Relaxed structures from a DFT study of these cases:
- MoO2Cl2 adsorbed on a full inhibitor layer of butyltrihydroxysilane (bound by Si(nBu)(OH)3 → SiC4H11O3* + ½ H2; 5.6 per nm²) on bare TiN(100)
- the reaction [C4H10O3Si]H* + MoO2Cl2 → [C4H10O3Si]MoOCl2(OH)* at a full inhibitor layer of butyltrihydroxysilane (bound by Si(nBu)(OH)3 → SiC4H11O3* + ½ H2; 5.6 per nm²) on bare TiN(100)
- the reaction MoO2Cl2 → MoO2Cl* + Cl* at a full inhibitor layer of butyltrihydroxysilane (bound by Si(nBu)(OH)3 → SiC4H11O3* + ½ H2; 5.6 per nm²) on bare TiN(100)
- MoO2Cl2 adsorbed on a full inhibitor layer of butyltrihydroxysilane (bound by Si(nBu)(OH)3 → SiC4H11O3* + ½ H2; 5.6 per nm²), less one molecule per cell, on bare TiN(100)
- the reaction [C4H10O3Si]H* + MoO2Cl2 → [C4H10O3Si]MoOCl2(OH)* at a full inhibitor layer of butyltrihydroxysilane (bound by Si(nBu)(OH)3 → SiC4H11O3* + ½ H2; 5.6 per nm²), less one molecule per cell, on bare TiN(100)
- the reaction MoO2Cl2 → MoO2Cl2* (between the inhibitors) at a full inhibitor layer of butyltrihydroxysilane (bound by Si(nBu)(OH)3 → SiC4H11O3* + ½ H2; 5.6 per nm²), less one molecule per cell, on bare TiN(100)
- the reaction MoO2Cl2 → MoO2Cl* + Cl* at a full inhibitor layer of butyltrihydroxysilane (bound by Si(nBu)(OH)3 → SiC4H11O3* + ½ H2; 5.6 per nm²), less one molecule per cell, on bare TiN(100)

They can include metastable forms and reference structures, such as a clean host or a free molecule. Learned potentials proposed many of the starting structures, and made any amorphous part.

A slab (C40Cl2H110MoN80O32Si10Ti80), relaxed in r2SCAN+rVV10 with the first 80 atoms held:
355
Lattice="13.3585 0 0 0 13.3585 0 0 0 32.5" pbc="T T F"
N 0 0 6
N 6.679 0 6
Ti 4.676 0.668 6
Ti 11.355 0.668 6
N 2.672 1.336 6
N 9.351 1.336 6
Ti 0.668 2.004 6
Ti 7.347 2.004 6
N 5.343 2.672 6
N 12.023 2.672 6
Ti 3.34 3.34 6
Ti 10.019 3.34 6
N 1.336 4.008 6
N 8.015 4.008 6
Ti 6.011 4.676 6
Ti 12.691 4.676 6
N 4.008 5.343 6
N 10.687 5.343 6
Ti 2.004 6.011 6
Ti 8.683 6.011 6
N 0 6.679 6
N 6.679 6.679 6
Ti 4.676 7.347 6
Ti 11.355 7.347 6
N 2.672 8.015 6
N 9.351 8.015 6
Ti 0.668 8.683 6
Ti 7.347 8.683 6
N 5.343 9.351 6
N 12.023 9.351 6
Ti 3.34 10.019 6
Ti 10.019 10.019 6
N 1.336 10.687 6
N 8.015 10.687 6
Ti 6.011 11.355 6
Ti 12.691 11.355 6
N 4.008 12.023 6
N 10.687 12.023 6
Ti 2.004 12.691 6
Ti 8.683 12.691 6
Ti 0 0 8.112
Ti 6.679 0 8.112
N 4.676 0.668 8.112
N 11.355 0.668 8.112
Ti 2.672 1.336 8.112
Ti 9.351 1.336 8.112
N 0.668 2.004 8.112
N 7.347 2.004 8.112
Ti 5.343 2.672 8.112
Ti 12.023 2.672 8.112
N 3.34 3.34 8.112
N 10.019 3.34 8.112
Ti 1.336 4.008 8.112
Ti 8.015 4.008 8.112
N 6.011 4.676 8.112
N 12.691 4.676 8.112
Ti 4.008 5.343 8.112
Ti 10.687 5.343 8.112
N 2.004 6.011 8.112
N 8.683 6.011 8.112
Ti 0 6.679 8.112
Ti 6.679 6.679 8.112
N 4.676 7.347 8.112
N 11.355 7.347 8.112
Ti 2.672 8.015 8.112
Ti 9.351 8.015 8.112
N 0.668 8.683 8.112
N 7.347 8.683 8.112
Ti 5.343 9.351 8.112
Ti 12.023 9.351 8.112
N 3.34 10.019 8.112
N 10.019 10.019 8.112
Ti 1.336 10.687 8.112
Ti 8.015 10.687 8.112
N 6.011 11.355 8.112
N 12.691 11.355 8.112
Ti 4.008 12.023 8.112
Ti 10.687 12.023 8.112
N 2.004 12.691 8.112
N 8.683 12.691 8.112
N 0.002 0.001 10.242
Ti 4.675 0.671 10.235
Ti 11.356 0.666 10.218
N 9.353 1.337 10.243
Ti 0.667 2.007 10.234
Ti 7.349 2.002 10.218
N 5.345 2.673 10.243
Ti 3.342 3.338 10.218
Ti 10.018 3.343 10.235
N 1.338 4.009 10.242
Ti 6.011 4.678 10.234
Ti 12.692 4.674 10.218
N 10.689 5.345 10.244
Ti 2.003 6.014 10.234
Ti 8.685 6.01 10.219
N 6.681 6.68 10.243
Ti 4.677 7.346 10.218
Ti 11.354 7.35 10.235
N 2.674 8.016 10.243
Ti 0.67 8.681 10.218
Ti 7.347 8.686 10.235
N 12.024 9.352 10.243
Ti 3.339 10.022 10.235
Ti 10.021 10.017 10.218
N 8.017 10.688 10.243
Ti 6.013 11.353 10.218
Ti 12.69 11.358 10.235
N 4.009 12.024 10.243
Ti 2.006 12.689 10.218
Ti 8.682 12.693 10.235
N 6.679 0 10.263
N 2.671 1.336 10.263
N 12.022 2.672 10.263
N 8.015 4.008 10.263
N 4.007 5.344 10.262
N 0 6.679 10.263
N 9.351 8.015 10.263
N 5.343 9.351 10.263
N 1.335 10.687 10.263
N 10.686 12.023 10.263
Ti 0 0.003 12.324
N 4.669 0.68 12.322
N 11.361 0.656 12.276
Ti 9.352 1.339 12.325
N 0.661 2.016 12.322
N 7.354 1.992 12.276
Ti 5.344 2.674 12.324
N 3.347 3.328 12.275
N 10.013 3.352 12.323
Ti 1.336 4.01 12.323
N 6.005 4.687 12.322
N 12.698 4.664 12.276
Ti 10.688 5.347 12.326
N 1.997 6.023 12.322
N 8.69 6 12.276
Ti 6.68 6.682 12.325
N 4.683 7.336 12.276
N 11.348 7.359 12.323
Ti 2.672 8.018 12.325
N 0.675 8.671 12.276
N 7.341 8.695 12.323
Ti 12.023 9.354 12.325
N 3.333 10.031 12.323
N 10.026 10.007 12.276
Ti 8.015 10.69 12.325
N 6.018 11.343 12.276
N 12.684 11.367 12.322
Ti 4.008 12.025 12.324
N 2.011 12.679 12.275
N 8.676 12.703 12.323
Ti 6.683 0.003 12.423
Ti 2.676 1.338 12.423
Ti 12.026 2.674 12.423
Ti 8.019 4.01 12.424
Ti 4.012 5.346 12.422
Ti 0.004 6.682 12.426
Ti 9.355 8.018 12.425
Ti 5.347 9.353 12.425
Ti 1.34 10.689 12.424
Ti 10.69 12.025 12.424
O 0.172 0.068 14.408
O 2.532 1.251 14.385
O 9.523 1.406 14.41
O 11.882 2.59 14.386
O 5.517 2.74 14.41
O 7.876 3.925 14.386
O 1.509 4.077 14.406
O 3.87 5.263 14.382
O 10.863 5.414 14.413
O 13.219 6.598 14.388
O 6.853 6.749 14.41
O 9.211 7.934 14.388
O 2.843 8.084 14.41
O 5.202 9.266 14.388
O 12.195 9.42 14.41
O 1.196 10.604 14.387
O 8.186 10.757 14.41
O 10.545 11.941 14.386
O 4.18 12.091 14.41
O 6.538 13.276 14.386
H 9.127 0.635 14.955
H 5.121 1.968 14.955
H 1.113 3.304 14.952
H 10.466 4.642 14.957
H 6.457 5.977 14.955
H 2.448 7.311 14.955
H 11.799 8.648 14.956
H 7.79 9.985 14.956
H 3.784 11.318 14.955
H 13.134 12.654 14.953
H 3.677 1.051 15.227
H 13.027 2.388 15.223
H 9.022 3.726 15.228
H 5.015 5.061 15.227
H 1.007 6.394 15.229
H 10.358 7.732 15.231
H 6.348 9.067 15.23
H 2.341 10.403 15.228
H 11.691 11.739 15.227
H 7.683 13.077 15.228
Si 1.279 0.873 15.339
Si 10.63 2.212 15.342
Si 6.624 3.546 15.342
Si 2.618 4.881 15.336
Si 11.969 6.22 15.346
Si 7.959 7.555 15.343
Si 3.95 8.888 15.343
Si 13.302 10.225 15.342
Si 9.293 11.564 15.341
Si 5.286 12.897 15.341
O 4.543 0.936 15.774
O 0.536 2.272 15.768
O 9.887 3.61 15.776
O 5.88 4.944 15.774
O 1.874 6.277 15.774
O 11.224 7.618 15.777
O 7.214 8.952 15.776
O 3.207 10.287 15.775
O 12.558 11.624 15.773
O 8.55 12.962 15.775
H 3.414 2.934 16.55
H 11.407 0.266 16.58
H 7.404 1.602 16.58
H 12.749 4.277 16.586
H 8.732 5.609 16.581
H 4.723 6.942 16.58
H 0.707 8.279 16.591
H 10.068 9.619 16.582
H 6.062 10.951 16.579
H 2.048 12.284 16.576
C 3.13 3.951 16.846
C 11.138 1.291 16.862
C 7.132 2.626 16.863
C 12.477 5.301 16.868
C 8.464 6.633 16.864
C 4.451 7.965 16.865
C 0.446 9.307 16.866
C 9.797 10.644 16.863
C 5.791 11.975 16.862
C 1.782 13.309 16.859
H 2.729 0.401 17.178
H 12.083 1.746 17.18
H 8.075 3.082 17.183
H 4.068 4.412 17.176
H 0.063 5.756 17.189
H 9.408 7.085 17.185
H 5.394 8.419 17.19
H 1.394 9.756 17.183
H 10.74 11.098 17.184
H 6.735 12.43 17.184
H 9.233 0.819 17.795
H 5.226 2.149 17.788
H 1.22 3.458 17.755
H 10.567 4.836 17.79
H 6.553 6.166 17.786
H 2.538 7.493 17.782
H 11.896 8.851 17.796
H 7.887 10.174 17.785
H 3.881 11.503 17.784
H 13.236 12.837 17.789
C 2.176 3.898 18.043
C 10.19 1.27 18.067
C 6.181 2.6 18.065
C 11.526 5.276 18.071
C 7.511 6.61 18.065
C 3.495 7.936 18.064
C 12.852 9.304 18.067
C 8.844 10.621 18.063
C 4.838 11.95 18.063
C 0.833 13.29 18.062
H 0.613 0.96 18.371
H 9.974 2.298 18.38
H 5.961 3.627 18.38
H 1.96 4.917 18.385
H 11.317 6.303 18.394
H 7.298 7.638 18.383
H 3.281 8.962 18.386
H 12.635 10.338 18.363
H 8.629 11.649 18.379
H 4.622 12.977 18.381
H 3.019 2.089 18.834
H 7.028 0.814 18.895
H 12.363 3.478 18.885
H 8.346 4.815 18.889
H 4.33 6.139 18.884
H 0.323 7.529 18.943
H 9.684 8.831 18.891
H 5.679 10.158 18.887
H 1.681 11.509 18.9
H 11.035 12.842 18.899
C 10.796 0.501 19.236
C 6.782 1.829 19.235
C 2.774 3.097 19.193
C 12.12 4.489 19.235
C 8.108 5.83 19.232
C 4.087 7.152 19.231
C 9.443 9.846 19.231
C 5.436 11.172 19.23
C 1.436 12.525 19.235
C 0.088 8.555 19.254
H 11.755 0.957 19.505
H 7.737 2.288 19.513
H 3.728 3.549 19.486
H 13.072 4.943 19.53
H 9.067 6.281 19.511
H 5.044 7.604 19.516
H 1.049 9.011 19.52
H 10.4 10.301 19.508
H 6.392 11.627 19.511
H 2.392 12.987 19.508
H 4.928 1.265 20.215
H 0.914 2.515 20.161
H 10.249 3.942 20.191
H 6.249 5.281 20.211
H 2.222 6.593 20.201
H 11.591 8.029 20.248
H 7.588 9.291 20.215
H 3.579 10.611 20.206
H 12.94 11.975 20.219
H 8.943 13.321 20.232
C 1.86 3.006 20.403
C 11.207 4.401 20.449
C 3.175 7.067 20.446
C 4.53 11.092 20.45
C 9.903 0.433 20.465
C 5.878 1.75 20.456
C 7.204 5.754 20.453
C 12.542 8.519 20.476
C 8.541 9.77 20.454
C 0.534 12.453 20.458
H 5.649 2.746 20.845
H 1.618 4.008 20.767
H 6.985 6.75 20.847
H 2.951 8.061 20.844
H 12.317 9.529 20.83
H 8.32 10.767 20.845
H 4.304 12.087 20.842
H 0.315 0.09 20.851
H 9.694 1.432 20.857
H 11.002 5.393 20.859
H 2.326 2.451 21.221
H 11.665 3.804 21.241
H 3.638 6.487 21.248
H 6.349 1.181 21.26
H 7.671 5.176 21.253
H 13.009 7.968 21.294
H 9.012 9.197 21.256
H 4.998 10.517 21.252
H 1.003 11.877 21.26
H 10.374 13.215 21.263
O 0.396 5.77 22.222
O 0.017 3.226 23.178
Mo 0.732 4.717 23.498
Cl 2.973 4.482 23.735
Cl 13.251 5.566 25.415

A slab (C40Cl2H110MoN80O32Si10Ti80), relaxed in r2SCAN+rVV10 with the first 80 atoms held:
355
Lattice="13.3585 0 0 0 13.3585 0 0 0 32.5" pbc="T T F"
N 0 0 6
N 6.679 0 6
Ti 4.676 0.668 6
Ti 11.355 0.668 6
N 2.672 1.336 6
N 9.351 1.336 6
Ti 0.668 2.004 6
Ti 7.347 2.004 6
N 5.343 2.672 6
N 12.023 2.672 6
Ti 3.34 3.34 6
Ti 10.019 3.34 6
N 1.336 4.008 6
N 8.015 4.008 6
Ti 6.011 4.676 6
Ti 12.691 4.676 6
N 4.008 5.343 6
N 10.687 5.343 6
Ti 2.004 6.011 6
Ti 8.683 6.011 6
N 0 6.679 6
N 6.679 6.679 6
Ti 4.676 7.347 6
Ti 11.355 7.347 6
N 2.672 8.015 6
N 9.351 8.015 6
Ti 0.668 8.683 6
Ti 7.347 8.683 6
N 5.343 9.351 6
N 12.023 9.351 6
Ti 3.34 10.019 6
Ti 10.019 10.019 6
N 1.336 10.687 6
N 8.015 10.687 6
Ti 6.011 11.355 6
Ti 12.691 11.355 6
N 4.008 12.023 6
N 10.687 12.023 6
Ti 2.004 12.691 6
Ti 8.683 12.691 6
Ti 0 0 8.112
Ti 6.679 0 8.112
N 4.676 0.668 8.112
N 11.355 0.668 8.112
Ti 2.672 1.336 8.112
Ti 9.351 1.336 8.112
N 0.668 2.004 8.112
N 7.347 2.004 8.112
Ti 5.343 2.672 8.112
Ti 12.023 2.672 8.112
N 3.34 3.34 8.112
N 10.019 3.34 8.112
Ti 1.336 4.008 8.112
Ti 8.015 4.008 8.112
N 6.011 4.676 8.112
N 12.691 4.676 8.112
Ti 4.008 5.343 8.112
Ti 10.687 5.343 8.112
N 2.004 6.011 8.112
N 8.683 6.011 8.112
Ti 0 6.679 8.112
Ti 6.679 6.679 8.112
N 4.676 7.347 8.112
N 11.355 7.347 8.112
Ti 2.672 8.015 8.112
Ti 9.351 8.015 8.112
N 0.668 8.683 8.112
N 7.347 8.683 8.112
Ti 5.343 9.351 8.112
Ti 12.023 9.351 8.112
N 3.34 10.019 8.112
N 10.019 10.019 8.112
Ti 1.336 10.687 8.112
Ti 8.015 10.687 8.112
N 6.011 11.355 8.112
N 12.691 11.355 8.112
Ti 4.008 12.023 8.112
Ti 10.687 12.023 8.112
N 2.004 12.691 8.112
N 8.683 12.691 8.112
N 0.002 0.001 10.242
Ti 4.675 0.671 10.234
Ti 11.356 0.667 10.218
N 9.353 1.337 10.243
Ti 0.667 2.007 10.234
Ti 7.349 2.003 10.218
N 5.346 2.673 10.242
Ti 3.342 3.339 10.218
Ti 10.018 3.343 10.235
N 1.338 4.009 10.242
Ti 6.011 4.679 10.235
Ti 12.692 4.674 10.218
N 10.689 5.345 10.243
Ti 2.003 6.015 10.234
Ti 8.685 6.01 10.218
N 6.681 6.681 10.243
Ti 4.677 7.346 10.218
Ti 11.354 7.35 10.234
N 2.674 8.016 10.242
Ti 0.67 8.681 10.218
Ti 7.346 8.686 10.235
N 12.024 9.352 10.242
Ti 3.339 10.022 10.234
Ti 10.02 10.017 10.218
N 8.017 10.688 10.242
Ti 6.013 11.353 10.218
Ti 12.69 11.358 10.234
N 4.01 12.024 10.242
Ti 2.006 12.689 10.218
Ti 8.682 12.694 10.235
N 6.679 0 10.263
N 2.671 1.336 10.262
N 12.022 2.672 10.263
N 8.015 4.008 10.263
N 4.007 5.344 10.263
N -0.001 6.679 10.263
N 9.35 8.015 10.263
N 5.343 9.351 10.263
N 1.335 10.687 10.263
N 10.686 12.023 10.263
Ti 0.001 0.003 12.323
N 4.669 0.68 12.322
N 11.362 0.657 12.276
Ti 9.352 1.339 12.325
N 0.661 2.016 12.322
N 7.354 1.993 12.277
Ti 5.344 2.675 12.324
N 3.347 3.329 12.276
N 10.012 3.352 12.323
Ti 1.336 4.011 12.324
N 6.005 4.688 12.323
N 12.697 4.664 12.276
Ti 10.687 5.347 12.325
N 1.997 6.024 12.322
N 8.69 6 12.276
Ti 6.68 6.683 12.325
N 4.682 7.336 12.276
N 11.348 7.359 12.322
Ti 2.672 8.018 12.324
N 0.675 8.671 12.275
N 7.341 8.695 12.322
Ti 12.023 9.354 12.323
N 3.333 10.031 12.322
N 10.026 10.008 12.276
Ti 8.016 10.69 12.324
N 6.018 11.344 12.276
N 12.684 11.367 12.322
Ti 4.008 12.026 12.324
N 2.011 12.679 12.275
N 8.677 12.703 12.322
Ti 6.683 0.003 12.423
Ti 2.676 1.339 12.421
Ti 12.027 2.675 12.424
Ti 8.019 4.011 12.424
Ti 4.011 5.346 12.424
Ti 0.004 6.682 12.424
Ti 9.354 8.018 12.423
Ti 5.347 9.354 12.423
Ti 1.34 10.689 12.422
Ti 10.69 12.026 12.423
O 0.173 0.07 14.407
O 2.534 1.257 14.382
O 9.526 1.407 14.412
O 11.883 2.591 14.387
O 5.516 2.743 14.41
O 7.875 3.927 14.388
O 1.507 4.078 14.41
O 3.867 5.261 14.388
O 10.859 5.413 14.41
O 13.218 6.597 14.387
O 6.85 6.751 14.411
O 9.21 7.934 14.386
O 2.844 8.085 14.41
O 5.203 9.269 14.387
O 12.193 9.419 14.407
O 1.196 10.602 14.385
O 8.187 10.758 14.41
O 10.546 11.941 14.386
O 4.181 12.092 14.41
O 6.54 13.277 14.387
H 9.129 0.635 14.956
H 5.121 1.97 14.955
H 1.112 3.305 14.954
H 10.463 4.641 14.955
H 6.455 5.979 14.956
H 2.448 7.312 14.955
H 11.797 8.647 14.952
H 7.791 9.987 14.955
H 3.785 11.32 14.955
H 13.137 12.655 14.952
H 3.68 1.054 15.228
H 13.03 2.388 15.229
H 9.023 3.724 15.232
H 5.013 5.061 15.231
H 1.006 6.396 15.23
H 10.356 7.732 15.229
H 6.349 9.07 15.231
H 2.342 10.403 15.229
H 11.693 11.738 15.224
H 7.687 13.077 15.23
Si 1.282 0.876 15.335
Si 10.633 2.212 15.344
Si 6.623 3.548 15.342
Si 2.615 4.882 15.342
Si 11.967 6.218 15.342
Si 7.958 7.556 15.341
Si 3.951 8.89 15.341
Si 13.302 10.223 15.338
Si 9.295 11.563 15.342
Si 5.288 12.898 15.341
O 4.545 0.937 15.775
O 0.538 2.271 15.774
O 9.888 3.609 15.778
O 5.879 4.945 15.778
O 1.872 6.281 15.777
O 11.223 7.616 15.774
O 7.215 8.954 15.777
O 3.208 10.287 15.777
O 12.56 11.622 15.77
O 8.552 12.961 15.777
H 2.076 12.287 16.548
H 11.4 0.263 16.583
H 7.388 1.598 16.581
H 3.381 2.932 16.577
H 12.728 4.268 16.583
H 8.724 5.608 16.581
H 4.717 6.941 16.579
H 0.704 8.269 16.573
H 10.062 9.614 16.582
H 6.06 10.951 16.581
C 1.794 13.303 16.845
C 11.14 1.29 16.865
C 7.126 2.624 16.863
C 3.115 3.956 16.862
C 12.469 5.296 16.863
C 8.461 6.634 16.862
C 4.454 7.967 16.862
C 0.444 9.296 16.857
C 9.801 10.641 16.862
C 5.794 11.977 16.863
H 2.731 0.404 17.177
H 12.089 1.736 17.182
H 8.074 3.071 17.183
H 4.061 4.405 17.186
H 0.059 5.741 17.182
H 9.409 7.082 17.181
H 5.402 8.415 17.182
H 1.393 9.741 17.176
H 10.749 11.09 17.178
H 6.74 12.428 17.182
H 13.238 12.814 17.749
H 9.229 0.84 17.794
H 5.214 2.17 17.788
H 1.2 3.495 17.781
H 10.557 4.847 17.79
H 6.55 6.181 17.789
H 2.543 7.51 17.787
H 11.896 8.828 17.787
H 7.895 10.182 17.799
H 3.886 11.511 17.79
C 0.838 13.248 18.041
C 10.192 1.275 18.07
C 6.175 2.607 18.065
C 2.161 3.932 18.062
C 11.518 5.285 18.066
C 7.511 6.618 18.065
C 3.504 7.949 18.064
C 12.852 9.28 18.06
C 8.855 10.629 18.068
C 4.844 11.958 18.065
H 0.626 0.907 18.39
H 9.99 2.304 18.389
H 5.969 3.637 18.383
H 1.954 4.959 18.386
H 11.312 6.317 18.378
H 7.306 7.648 18.383
H 3.297 8.978 18.382
H 12.634 10.31 18.366
H 8.643 11.66 18.378
H 4.629 12.987 18.379
H 1.686 11.434 18.811
H 6.997 0.807 18.889
H 2.985 2.128 18.877
H 12.332 3.488 18.907
H 8.333 4.818 18.889
H 4.327 6.15 18.889
H 0.336 7.499 18.903
H 9.691 8.842 18.907
H 5.679 10.168 18.9
H 11.016 12.833 18.889
C 10.782 0.489 19.236
C 6.768 1.825 19.232
C 2.75 3.143 19.227
C 12.107 4.51 19.239
C 8.106 5.836 19.231
C 4.097 7.167 19.231
C 0.095 8.517 19.235
C 9.458 9.862 19.24
C 5.442 11.186 19.237
C 1.43 12.434 19.184
H 11.74 0.936 19.526
H 7.731 2.268 19.507
H 3.71 3.588 19.51
H 13.071 4.951 19.512
H 9.07 6.278 19.504
H 5.06 7.612 19.506
H 1.052 8.976 19.506
H 10.419 10.315 19.506
H 6.401 11.639 19.51
H 2.378 12.888 19.494
H 12.924 11.822 20.119
H 4.908 1.291 20.219
H 0.886 2.589 20.204
H 10.242 3.994 20.222
H 6.248 5.304 20.221
H 2.239 6.63 20.217
H 11.599 7.974 20.225
H 7.606 9.33 20.242
H 3.586 10.64 20.225
H 8.906 13.33 20.198
C 1.842 3.061 20.445
C 0.507 12.311 20.384
C 9.872 0.415 20.453
C 5.867 1.758 20.456
C 11.204 4.456 20.462
C 7.208 5.771 20.457
C 3.196 7.1 20.455
C 12.553 8.452 20.46
C 8.565 9.805 20.47
C 4.54 11.119 20.461
H 5.658 2.756 20.848
H 1.622 4.056 20.843
H 11 5.46 20.846
H 7.001 6.77 20.849
H 2.985 8.099 20.845
H 12.335 9.451 20.846
H 4.32 12.118 20.846
H 0.256 13.302 20.771
H 9.685 1.409 20.866
H 8.354 10.807 20.852
H 2.306 2.48 21.245
H 0.969 11.735 21.188
H 10.321 13.168 21.242
H 6.332 1.178 21.256
H 11.66 3.873 21.263
H 7.674 5.191 21.257
H 3.661 6.522 21.256
H 13.022 7.881 21.264
H 9.036 9.236 21.274
H 5.009 10.55 21.266
O 12.489 1.65 22.293
Cl 11.995 12.002 23.446
Cl 1.886 0.433 23.539
Mo 12.991 0.676 23.578
O 12.541 1.417 25.016
